Relaxed structures from a DFT study of N on O's site in amorphous In-Ga-Zn oxide (In:Ga:Zn = 3:1:1)

They can include metastable forms and reference structures, such as a clean host or a free molecule. Learned potentials proposed many of the starting structures, and made any amorphous part.

A periodic cell (Ga14In42NO97Zn14, charge +1), relaxed in r2SCAN:
168
Lattice="13.0071 0 0 0 13.0071 0 0 0 13.0071" pbc="T T T"
O 8.169 8.449 0.336
O 3.705 11.291 0.26
O 6.498 10.699 0.405
O 10.293 5.754 0.481
Ga 4.922 6.019 0.477
Ga 1.755 6.921 0.629
Zn 11.544 10.359 0.646
O 7.012 5.563 0.733
Ga 11.605 7.088 0.651
O 8.923 0.616 0.795
Zn 8.486 10.416 0.762
Ga 8.068 2.188 0.86
In 3.174 3.487 0.892
O 1.116 3.75 0.882
In 12.529 2.354 0.979
O 5.364 7.715 1.042
In 1.882 10.365 0.958
O 1.595 12.624 1.243
Ga 3.255 0.424 1.356
O 6.297 2.256 1.47
O 12.069 8.704 1.533
Ga 5.1 11.051 1.488
O 4.464 4.829 1.912
In 7.421 7.301 1.973
O 11.606 11.776 2.105
Zn 10.033 0.024 2.21
O 8.62 3.369 2.241
O 11.738 3.681 2.335
In 6.556 4.24 2.292
O 4.755 12.713 2.277
In 10.063 4.992 2.428
O 1.787 6.696 2.445
O 8.903 11.255 2.446
O 3.409 2.006 2.539
O 11.874 6.404 2.653
In 0.416 4.999 2.834
O 1.197 10.148 2.855
O 4.452 10.108 2.892
O 0.279 1.558 3.033
O 9.023 6.663 3.104
In 0.44 12.198 3.153
In 5.533 1.45 3.274
Ga 12.27 8.114 3.27
O 6.221 6.11 3.419
In 3.522 5.908 3.457
O 7.46 8.982 3.509
Zn 10.574 10.92 3.568
O 2.12 4.22 3.739
O 10.299 1.133 3.786
Ga 2.007 1.773 3.773
O 2.273 12.915 3.877
O 7.268 0.455 4.104
In 7.602 11.298 4.062
In 11.802 2.646 4.216
O 6.535 3.225 4.207
In 5.504 8.746 4.218
Zn 2.131 9.02 4.159
O 10.957 9.143 4.161
In 8.615 2.392 4.26
In 3.937 11.735 4.353
O 9.974 4.069 4.469
O 3.662 7.803 4.451
In 9.184 8.084 4.587
O 0.353 8.139 4.803
O 12.231 11.718 4.84
O 12.618 4.574 4.958
O 5.823 10.706 5.137
O 4.773 0.625 5.153
O 9.334 11.518 5.19
O 4.175 5.229 5.339
In 6.272 5.173 5.277
O 2.703 10.448 5.357
Zn 10.802 12.983 5.464
O 1.934 2.146 5.565
Ga 10.947 5.138 5.655
O 10.499 6.91 5.784
In 12.411 9.891 5.755
In 2.071 4.319 5.872
O 6.102 7.386 5.924
O 11.824 1.683 6.066
In 6.827 0.767 6.216
O 8.659 1.759 6.277
O 1.963 6.326 6.549
O 8.604 8.97 6.457
In 3.947 7 6.567
In 3.624 1.409 6.734
Ga 0.553 7.384 6.809
O 6.981 4.389 6.989
Zn 0.4 1.89 7.106
Zn 5.502 10.632 7.089
Ga 7.303 7.871 7.222
O 0.744 9.141 7.207
O 3.566 3.512 7.298
O 10.513 4.414 7.309
O 11.028 9.963 7.32
In 9.118 11.11 7.255
In 2.421 10.427 7.386
O 7.055 12.049 7.423
O 0.789 3.892 7.543
O 10.557 12.73 7.51
In 10.335 1.893 7.63
O 3.848 8.881 7.609
O 5.554 1.592 7.722
In 10.317 7.916 7.686
O 4.075 11.896 7.721
O 12.266 6.798 8.031
O 8.489 6.774 8.068
O 0.929 11.709 8.133
O 2.026 1.322 8.155
Zn 11.988 11.583 8.248
In 5.396 3.942 8.334
O 6.394 9.148 8.257
In 8.529 4.722 8.427
O 4.902 6.15 8.365
In 12.147 4.545 8.62
O 12.128 2.318 8.869
In 2.185 3.24 8.969
In 5.653 12.89 8.996
O 9.417 2.962 9.131
In 4.78 8.019 9.297
O 8.834 10.731 9.313
In 1.95 12.793 9.551
O 6.994 3.893 9.74
O 10.311 8.385 9.747
Ga 7.261 9.987 9.705
O 4.03 3.351 9.94
O 2.964 7.232 10.101
O 11.914 11.217 10.149
O 6.002 11.203 10.206
O 3.878 0.112 10.371
In 12.091 7.399 10.372
In 8.242 1.991 10.476
O 1.526 4.408 10.538
O 11.821 5.372 10.478
O 6.437 1.046 10.624
O 0.651 8.654 10.562
Zn 10.265 10.324 10.552
O 2.257 10.642 10.598
O 9.911 0.736 10.75
In 11.823 1.585 10.813
In 3.35 5.348 10.825
O 7.258 8.461 10.769
O 8.966 5.674 10.895
Ga 0.348 10.428 10.855
O 0.721 0.636 10.957
Ga 2.467 8.654 11.132
O 4.47 9.08 11.172
In 4.706 1.929 11.335
In 4.228 11.23 11.27
In 9.129 7.659 11.52
In 7.264 4.812 11.673
Zn 10.428 4.682 11.847
N 5.202 5.125 11.811
Zn 0.274 4.616 11.992
O 11.808 3.283 12.131
O 11.065 8.062 12.15
O 8.318 3.095 12.281
Zn 10.002 12.814 12.405
O 4.94 3.769 12.467
In 6.157 8.843 12.508
O 9.969 10.855 12.505
O 0.241 10.812 12.668
Zn 0.489 12.794 12.662
O 3.421 1.574 12.928
O 0.171 6.366 12.903
O 11.816 0.699 12.974
O 3.012 5.777 12.952
O 2.279 8.57 12.985

A periodic cell (Ga14In42NO97Zn14, charge +1), relaxed in HSE06:
168
Lattice="13.0071 0 0 0 13.0071 0 0 0 13.0071" pbc="T T T"
O 3.722 11.256 0.228
O 8.17 8.446 0.349
O 6.503 10.696 0.408
O 10.327 5.741 0.512
Ga 4.949 6.003 0.499
Ga 1.764 6.924 0.637
Zn 11.556 10.36 0.644
O 7.012 5.552 0.743
Ga 11.614 7.086 0.652
O 8.936 0.63 0.803
Zn 8.485 10.423 0.762
Ga 8.064 2.188 0.867
In 3.176 3.494 0.913
O 1.124 3.748 0.912
In 1.903 10.376 0.93
In 12.532 2.379 0.986
O 5.389 7.705 1.027
O 1.61 12.627 1.228
Ga 3.244 0.457 1.362
O 6.305 2.252 1.499
O 12.04 8.695 1.545
Ga 5.101 11.077 1.47
O 4.467 4.83 1.935
In 7.436 7.29 1.975
O 11.603 11.775 2.107
Zn 10.024 0.023 2.228
O 8.624 3.368 2.244
In 6.566 4.23 2.301
O 4.742 12.737 2.25
O 11.739 3.677 2.352
In 10.066 4.989 2.442
O 1.78 6.697 2.446
O 8.895 11.255 2.461
O 3.387 2.014 2.555
O 11.882 6.391 2.672
In 0.41 4.998 2.841
O 1.237 10.17 2.82
O 4.494 10.151 2.898
O 0.268 1.555 3.046
O 9.05 6.679 3.091
In 0.44 12.178 3.135
In 5.536 1.443 3.283
Ga 12.244 8.097 3.276
O 6.286 6.07 3.417
In 3.496 5.915 3.453
O 7.457 8.962 3.52
Zn 10.571 10.9 3.559
O 10.291 1.137 3.8
Ga 1.989 1.745 3.782
O 2.102 4.264 3.763
O 2.256 12.899 3.879
O 7.249 0.439 4.123
Zn 2.13 9.032 4.15
In 7.611 11.299 4.077
In 11.793 2.641 4.224
O 6.537 3.205 4.208
In 5.507 8.773 4.223
O 10.932 9.125 4.164
In 8.611 2.393 4.266
In 3.938 11.744 4.342
O 3.682 7.81 4.418
O 9.964 4.065 4.473
In 9.166 8.071 4.595
O 0.346 8.168 4.783
O 12.235 11.691 4.823
O 12.596 4.555 4.97
O 4.745 0.627 5.146
O 5.844 10.715 5.136
O 9.333 11.504 5.201
O 4.17 5.248 5.321
In 6.25 5.165 5.261
O 2.753 10.439 5.355
Zn 10.819 12.967 5.457
O 1.939 2.172 5.56
Ga 10.934 5.136 5.656
In 12.38 9.87 5.74
O 10.476 6.902 5.79
In 2.051 4.342 5.874
O 6.096 7.393 5.912
O 11.824 1.683 6.074
In 6.83 0.768 6.221
O 8.659 1.747 6.265
O 1.958 6.345 6.529
In 3.949 7.005 6.541
O 8.592 8.951 6.468
In 3.633 1.484 6.71
Ga 0.565 7.404 6.838
O 6.945 4.376 6.962
Zn 0.401 1.92 7.115
Zn 5.546 10.658 7.086
Ga 7.282 7.86 7.229
O 0.741 9.166 7.179
O 3.568 3.556 7.296
O 10.502 4.44 7.32
O 11.021 9.939 7.309
In 9.13 11.101 7.255
In 2.437 10.424 7.37
O 7.069 12.065 7.429
O 10.577 12.706 7.504
In 10.333 1.844 7.627
O 0.795 3.912 7.565
O 3.787 8.829 7.618
O 5.534 1.572 7.698
In 10.291 7.901 7.685
O 4.098 11.828 7.771
O 12.262 6.813 8.024
O 8.47 6.749 8.054
O 0.963 11.712 8.129
O 2.05 1.353 8.15
Zn 12.015 11.545 8.242
In 5.389 4.001 8.347
O 4.919 6.175 8.334
O 6.373 9.138 8.267
In 8.507 4.69 8.355
In 12.132 4.55 8.608
O 12.096 2.342 8.875
O 9.329 2.904 9.049
In 2.207 3.268 8.965
In 5.632 12.894 8.991
In 4.744 8.015 9.28
O 8.824 10.72 9.295
In 1.953 12.813 9.53
O 6.999 3.963 9.719
O 10.299 8.371 9.74
Ga 7.245 9.997 9.702
O 4.048 3.358 9.93
O 2.979 7.199 10.137
O 11.93 11.166 10.132
O 6.01 11.229 10.218
O 3.86 0.105 10.376
In 12.074 7.408 10.355
In 8.234 1.987 10.475
O 11.849 5.383 10.46
Zn 10.256 10.331 10.54
O 6.412 1.085 10.582
O 1.571 4.369 10.576
O 0.651 8.628 10.566
O 2.262 10.606 10.6
O 9.925 0.777 10.768
In 11.836 1.609 10.821
O 7.287 8.504 10.795
O 0.699 0.611 10.926
In 3.363 5.336 10.879
Ga 0.362 10.403 10.856
O 8.966 5.694 10.966
Ga 2.47 8.637 11.135
O 4.489 9.068 11.152
In 4.219 11.21 11.239
In 4.684 1.926 11.329
In 9.126 7.675 11.534
In 7.263 4.814 11.67
Zn 10.46 4.724 11.857
N 5.201 5.067 11.854
Zn 0.289 4.628 11.99
O 11.823 3.298 12.13
O 11.066 8.038 12.141
O 8.256 3.07 12.271
Zn 10.017 12.833 12.414
O 4.903 3.747 12.475
In 6.164 8.851 12.512
O 9.974 10.867 12.504
O 0.252 10.81 12.661
Zn 0.491 12.794 12.651
O 3.419 1.593 12.934
O 0.182 6.362 12.924
O 11.844 0.731 12.981
O 3.029 5.781 12.98
O 2.276 8.568 12.981

A periodic cell (Ga14In42NO97Zn14, net moment 1 μB), relaxed in r2SCAN:
168
Lattice="13.0071 0 0 0 13.0071 0 0 0 13.0071" pbc="T T T"
O 2.302 8.483 0.042
O 3.105 5.768 0.085
O 3.644 11.241 0.203
O 8.168 8.377 0.275
O 6.422 10.53 0.331
O 10.3 5.741 0.474
Ga 4.948 6.119 0.597
Ga 11.606 7.073 0.625
Zn 11.526 10.335 0.604
O 6.886 5.547 0.697
Ga 1.753 6.847 0.709
Zn 8.414 10.354 0.683
O 8.912 0.651 0.769
Ga 8.058 2.221 0.835
In 3.244 3.456 0.921
In 12.566 2.374 0.975
O 1.163 3.75 0.997
In 1.862 10.322 0.961
O 1.55 12.585 1.232
Ga 3.212 0.387 1.382
O 5.407 7.776 1.374
Ga 5.055 10.993 1.411
O 6.29 2.256 1.46
O 12.052 8.687 1.51
O 4.495 4.834 2.015
In 7.482 7.313 1.97
O 11.593 11.759 2.064
Zn 10.024 0.018 2.172
O 8.614 3.394 2.222
O 4.765 12.683 2.201
O 11.721 3.659 2.346
In 6.553 4.208 2.329
In 10.077 5.007 2.431
O 8.885 11.24 2.362
O 1.755 6.669 2.518
O 3.42 1.984 2.568
O 11.911 6.387 2.646
In 0.412 4.951 2.866
O 1.165 10.121 2.861
O 4.368 10.134 2.864
O 9.185 6.803 2.993
O 0.284 1.552 3.055
In 0.423 12.202 3.123
In 5.522 1.41 3.249
Ga 12.264 8.106 3.26
In 3.471 5.876 3.511
O 6.519 6.007 3.454
O 7.479 9.013 3.495
Zn 10.558 10.916 3.525
O 10.295 1.131 3.758
Ga 2.01 1.767 3.802
O 2.108 4.182 3.812
O 2.283 12.895 3.829
In 7.602 11.291 4.004
O 7.261 0.429 4.067
In 5.489 8.755 4.093
In 8.606 2.382 4.235
In 11.793 2.635 4.224
O 6.531 3.156 4.239
Zn 2.133 9.027 4.169
O 10.977 9.161 4.154
O 3.667 7.801 4.428
In 3.929 11.717 4.359
O 9.935 4.086 4.458
In 9.184 8.123 4.575
O 0.348 8.146 4.812
O 12.22 11.746 4.807
O 12.582 4.564 4.983
O 4.755 0.616 5.142
O 5.818 10.706 5.088
O 9.335 11.524 5.137
In 6.328 5.174 5.313
O 4.233 5.249 5.351
O 2.74 10.408 5.403
Zn 10.795 13 5.456
O 1.916 2.109 5.6
Ga 10.905 5.143 5.653
In 12.438 9.932 5.737
O 10.469 6.918 5.769
O 6.113 7.444 5.841
In 2.081 4.31 5.922
O 11.811 1.713 6.087
In 6.806 0.784 6.175
O 8.67 1.714 6.235
O 8.595 9.006 6.44
O 1.983 6.347 6.504
In 3.975 7.063 6.55
In 3.599 1.366 6.762
Ga 0.574 7.414 6.778
O 7.061 4.348 6.994
Zn 5.544 10.716 7.055
Zn 0.383 1.911 7.159
Ga 7.258 7.928 7.194
O 0.732 9.17 7.218
In 9.12 11.139 7.213
O 3.56 3.514 7.289
O 10.461 4.454 7.318
O 11.022 9.985 7.271
In 2.427 10.441 7.449
O 7.057 12.087 7.404
O 10.555 12.749 7.498
In 10.286 1.913 7.628
O 0.808 3.942 7.612
In 10.301 7.953 7.646
O 4.078 11.967 7.65
O 5.558 1.627 7.69
O 3.723 8.791 7.784
O 0.916 11.862 7.936
O 12.278 6.828 8.01
O 8.456 6.841 8.053
O 2.02 1.425 8.211
O 5.081 6.185 8.208
O 6.348 9.205 8.223
Zn 12.014 11.595 8.206
In 5.411 3.953 8.252
In 8.493 4.82 8.533
In 12.104 4.578 8.583
O 12.062 2.364 8.866
In 2.232 3.34 9.029
In 5.621 12.963 9.004
O 9.32 2.985 9.107
O 8.839 10.792 9.269
In 4.848 7.887 9.37
In 1.87 12.859 9.528
O 10.34 8.387 9.704
Ga 7.236 10.091 9.659
O 6.901 3.986 9.784
O 4.148 3.371 9.898
O 11.983 11.06 10.071
O 3.118 6.882 10.234
O 5.927 11.249 10.155
O 3.862 0.191 10.349
In 12.135 7.437 10.317
O 2.178 10.911 10.382
In 8.219 2.035 10.514
O 11.872 5.393 10.464
Zn 10.263 10.339 10.502
O 6.432 1.079 10.646
O 0.833 8.579 10.552
O 7.333 8.636 10.742
O 9.896 0.78 10.765
In 11.796 1.645 10.828
O 1.736 4.223 10.812
Ga 0.451 10.369 10.819
O 8.872 5.653 10.886
O 0.633 0.651 10.956
In 3.661 5.091 11.125
O 4.303 9.112 11.093
Ga 2.557 8.3 11.223
In 4.125 11.239 11.188
In 4.697 1.933 11.411
In 9.114 7.663 11.441
In 7.015 4.85 11.68
N 5.51 6.525 11.724
Zn 10.354 4.698 11.831
Zn 0.264 4.635 11.939
O 11.782 3.328 12.147
O 11.086 8.021 12.096
O 8.244 3.18 12.279
O 4.852 3.808 12.425
Zn 9.991 12.812 12.399
In 6.075 8.602 12.452
O 9.956 10.852 12.465
O 0.255 10.757 12.629
Zn 0.445 12.76 12.639
O 0.196 6.341 12.917
O 11.804 0.721 13.002
O 3.346 1.523 12.952

A periodic cell (Ga14In42NO97Zn14, net moment 1 μB), relaxed in HSE06:
168
Lattice="13.0071 0 0 0 13.0071 0 0 0 13.0071" pbc="T T T"
O 11.835 0.758 0.002
O 2.287 8.489 0.043
O 3.117 5.799 0.091
O 3.658 11.217 0.186
O 8.183 8.36 0.297
O 6.422 10.512 0.329
O 10.328 5.733 0.499
Ga 4.955 6.107 0.615
Ga 11.617 7.07 0.622
Zn 11.534 10.34 0.607
O 6.884 5.527 0.704
Ga 1.759 6.853 0.724
Zn 8.413 10.352 0.682
O 8.923 0.665 0.774
Ga 8.048 2.222 0.84
In 3.246 3.444 0.937
In 1.874 10.339 0.937
In 12.573 2.405 0.979
O 1.179 3.743 1.037
O 1.564 12.588 1.226
Ga 3.213 0.401 1.389
O 5.427 7.764 1.372
Ga 5.061 10.999 1.399
O 6.291 2.246 1.485
O 12.019 8.676 1.522
O 4.486 4.831 2.027
In 7.483 7.297 1.977
O 11.585 11.762 2.07
Zn 10.004 0.019 2.192
O 8.611 3.392 2.223
O 4.761 12.69 2.189
In 6.549 4.196 2.328
O 11.723 3.655 2.361
In 10.076 5 2.441
O 8.869 11.241 2.377
O 1.749 6.666 2.524
O 3.406 1.978 2.586
O 11.911 6.371 2.663
O 1.189 10.139 2.826
In 0.407 4.95 2.888
O 4.409 10.154 2.868
O 9.173 6.783 3.009
O 0.276 1.548 3.076
In 0.42 12.185 3.11
In 5.524 1.399 3.261
Ga 12.23 8.085 3.265
In 3.456 5.879 3.506
O 6.535 5.977 3.452
O 7.478 8.994 3.509
Zn 10.547 10.898 3.517
O 10.283 1.135 3.774
Ga 1.999 1.731 3.815
O 2.094 4.224 3.844
O 2.269 12.874 3.834
In 7.605 11.288 4.022
O 7.245 0.415 4.088
In 5.493 8.771 4.1
In 8.599 2.385 4.243
In 11.782 2.628 4.23
O 6.529 3.142 4.233
Zn 2.128 9.034 4.151
O 10.946 9.14 4.153
In 3.936 11.721 4.345
O 3.679 7.803 4.401
O 9.922 4.077 4.462
In 9.161 8.104 4.584
O 0.332 8.161 4.794
O 12.22 11.719 4.793
O 12.55 4.547 4.991
O 4.739 0.61 5.14
O 5.831 10.708 5.088
O 9.331 11.508 5.148
In 6.304 5.164 5.294
O 4.225 5.261 5.34
O 2.771 10.405 5.38
Zn 10.805 12.985 5.451
O 1.937 2.123 5.602
Ga 10.885 5.138 5.653
In 12.395 9.909 5.719
O 10.444 6.91 5.774
O 6.106 7.446 5.836
In 2.096 4.322 5.934
O 11.81 1.711 6.095
In 6.81 0.778 6.185
O 8.666 1.708 6.229
O 1.979 6.361 6.49
In 3.971 7.072 6.514
O 8.58 8.984 6.453
In 3.613 1.403 6.755
Ga 0.58 7.432 6.776
O 7.021 4.355 6.975
Zn 5.558 10.729 7.054
Zn 0.391 1.934 7.159
Ga 7.238 7.911 7.206
O 0.728 9.193 7.177
In 9.124 11.128 7.214
O 3.571 3.535 7.297
O 10.457 4.485 7.337
O 11.01 9.963 7.263
In 2.423 10.46 7.404
O 7.062 12.09 7.406
O 10.565 12.727 7.493
In 10.287 1.87 7.628
O 0.826 3.951 7.624
In 10.276 7.938 7.646
O 5.547 1.609 7.677
O 3.679 8.786 7.744
O 4.082 11.937 7.67
O 0.935 11.861 7.948
O 8.442 6.817 8.047
O 12.283 6.846 7.994
O 2.039 1.435 8.213
O 5.064 6.219 8.188
O 6.329 9.185 8.243
Zn 12.031 11.562 8.205
In 5.404 4.008 8.268
In 8.483 4.789 8.47
In 12.113 4.59 8.564
O 12.034 2.393 8.87
O 9.234 2.927 9.029
In 2.254 3.344 9.029
In 5.604 12.966 9.004
In 4.771 7.918 9.319
O 8.828 10.784 9.256
In 1.886 12.862 9.523
O 10.337 8.376 9.695
Ga 7.225 10.092 9.662
O 6.908 4.059 9.768
O 4.163 3.391 9.9
O 11.99 11.015 10.061
O 5.924 11.26 10.155
O 3.132 6.864 10.255
In 12.136 7.458 10.289
O 3.864 0.19 10.355
O 11.919 5.416 10.437
O 2.176 10.934 10.409
In 8.219 2.029 10.515
Zn 10.253 10.345 10.495
O 6.418 1.112 10.616
O 0.844 8.574 10.555
O 9.917 0.82 10.783
In 11.815 1.667 10.83
O 1.76 4.204 10.811
O 7.38 8.679 10.783
Ga 0.464 10.364 10.824
O 0.617 0.633 10.927
O 8.914 5.668 10.924
O 4.304 9.097 11.075
In 3.663 5.085 11.153
Ga 2.561 8.278 11.239
In 4.126 11.227 11.177
In 4.691 1.94 11.41
In 9.127 7.672 11.454
In 7.067 4.883 11.669
Zn 10.414 4.745 11.831
N 5.564 6.511 11.767
Zn 0.286 4.662 11.91
O 11.814 3.347 12.136
O 11.1 7.996 12.08
O 8.184 3.155 12.27
O 4.801 3.798 12.442
Zn 10.009 12.834 12.409
In 6.099 8.586 12.457
O 9.96 10.866 12.466
O 0.258 10.763 12.629
Zn 0.454 12.771 12.632
O 0.209 6.335 12.938
O 3.36 1.521 12.959

A periodic cell (Ga14In42NO97Zn14, charge -1), relaxed in r2SCAN:
168
Lattice="13.0071 0 0 0 13.0071 0 0 0 13.0071" pbc="T T T"
O 11.791 0.729 0
O 3.112 5.788 0.048
O 2.249 8.515 0.002
O 3.634 11.278 0.233
O 8.181 8.346 0.311
O 6.394 10.48 0.314
O 10.313 5.75 0.474
Ga 4.995 6.043 0.462
Ga 11.63 7.073 0.626
Zn 11.495 10.343 0.61
O 6.912 5.504 0.738
Ga 1.79 6.865 0.697
Zn 8.381 10.322 0.678
O 8.906 0.684 0.764
Ga 8.049 2.261 0.82
In 3.234 3.445 0.891
In 1.834 10.331 0.947
In 12.563 2.382 0.971
O 1.161 3.746 0.99
O 1.544 12.592 1.246
Ga 3.24 0.346 1.344
O 5.378 7.717 1.281
Ga 5.056 10.949 1.42
O 6.287 2.248 1.463
O 12.041 8.697 1.515
O 4.479 4.808 1.976
In 7.425 7.282 1.969
O 11.572 11.762 2.077
Zn 9.999 0.023 2.167
O 8.608 3.393 2.238
O 4.771 12.648 2.225
O 11.73 3.672 2.343
In 6.522 4.213 2.341
In 10.07 5.001 2.423
O 8.859 11.24 2.351
O 1.779 6.689 2.51
O 3.415 1.946 2.553
O 11.901 6.396 2.655
In 0.431 4.972 2.861
O 1.171 10.122 2.862
O 4.391 10.098 2.885
O 0.282 1.545 3.054
O 9.09 6.724 3.051
In 0.413 12.198 3.126
In 5.518 1.399 3.243
Ga 12.261 8.115 3.26
In 3.529 5.888 3.478
O 6.361 6.051 3.473
O 7.472 9.002 3.502
Zn 10.536 10.914 3.525
O 10.293 1.131 3.758
Ga 2.016 1.735 3.792
O 2.127 4.204 3.796
O 2.263 12.866 3.877
In 7.586 11.279 4.004
O 7.258 0.423 4.069
O 10.959 9.157 4.15
In 8.601 2.387 4.238
In 11.797 2.642 4.217
O 6.524 3.162 4.241
In 5.498 8.735 4.152
Zn 2.141 9.015 4.164
In 3.93 11.697 4.367
O 9.95 4.074 4.463
O 3.668 7.794 4.451
In 9.173 8.107 4.574
O 0.343 8.152 4.808
O 12.216 11.74 4.813
O 12.59 4.571 4.972
O 4.757 0.6 5.141
O 5.82 10.693 5.121
O 9.325 11.522 5.131
In 6.304 5.186 5.329
O 4.212 5.253 5.361
O 2.753 10.381 5.421
Zn 10.791 13.003 5.444
O 1.928 2.112 5.586
Ga 10.919 5.148 5.643
In 12.445 9.929 5.738
O 10.475 6.921 5.767
In 2.132 4.311 5.905
O 6.115 7.44 5.886
O 11.823 1.714 6.079
In 6.812 0.756 6.175
O 8.674 1.703 6.236
O 8.6 9.004 6.444
O 1.976 6.343 6.506
In 3.961 7.068 6.59
In 3.605 1.346 6.759
Ga 0.572 7.404 6.783
O 7.088 4.344 6.977
Zn 0.401 1.929 7.143
Zn 5.535 10.67 7.102
Ga 7.266 7.938 7.226
O 0.738 9.158 7.216
In 9.119 11.136 7.21
O 3.585 3.479 7.276
O 10.489 4.458 7.31
O 11.03 9.989 7.271
O 7.056 12.069 7.409
In 2.45 10.402 7.473
O 10.562 12.746 7.483
In 10.303 1.905 7.622
O 0.838 3.942 7.601
In 10.306 7.956 7.649
O 5.574 1.609 7.687
O 4.081 11.954 7.667
O 3.771 8.777 7.843
O 12.271 6.824 8.002
O 0.936 11.823 7.971
O 8.471 6.836 8.055
O 2.025 1.415 8.206
In 5.443 3.921 8.248
O 5.03 6.106 8.2
Zn 12.024 11.601 8.202
O 6.359 9.181 8.267
In 8.53 4.811 8.508
In 12.133 4.571 8.579
O 12.085 2.357 8.857
In 2.261 3.335 9.025
In 5.631 12.961 9.02
O 9.37 2.988 9.105
O 8.836 10.809 9.261
In 4.845 7.712 9.506
In 1.888 12.862 9.541
O 10.356 8.409 9.705
Ga 7.238 10.095 9.67
O 6.959 3.965 9.762
O 4.178 3.381 9.886
O 2.906 6.908 10.14
O 11.944 11.147 10.087
O 5.939 11.259 10.179
In 12.142 7.438 10.304
O 3.877 0.192 10.355
In 8.21 2.096 10.512
O 11.927 5.393 10.459
O 0.766 8.658 10.531
Zn 10.248 10.354 10.498
O 2.156 10.942 10.459
O 6.442 1.097 10.65
O 9.88 0.81 10.773
In 11.792 1.645 10.822
O 1.776 4.181 10.824
O 7.414 8.69 10.795
Ga 0.404 10.432 10.833
O 8.951 5.674 10.854
O 0.635 0.661 10.96
In 3.681 5.177 11.061
O 4.263 9.118 11.102
Ga 2.497 8.335 11.169
In 4.133 11.234 11.21
In 4.71 1.967 11.41
N 5.506 6.493 11.516
In 9.147 7.673 11.476
In 7.05 4.975 11.624
Zn 10.38 4.699 11.829
Zn 0.307 4.637 11.935
O 11.799 3.334 12.137
O 11.116 8.027 12.1
O 8.238 3.238 12.276
O 4.807 3.829 12.434
In 6.054 8.529 12.405
Zn 9.964 12.822 12.392
O 9.931 10.858 12.467
O 0.211 10.791 12.648
Zn 0.444 12.788 12.652
O 3.359 1.496 12.934
O 0.216 6.33 12.94
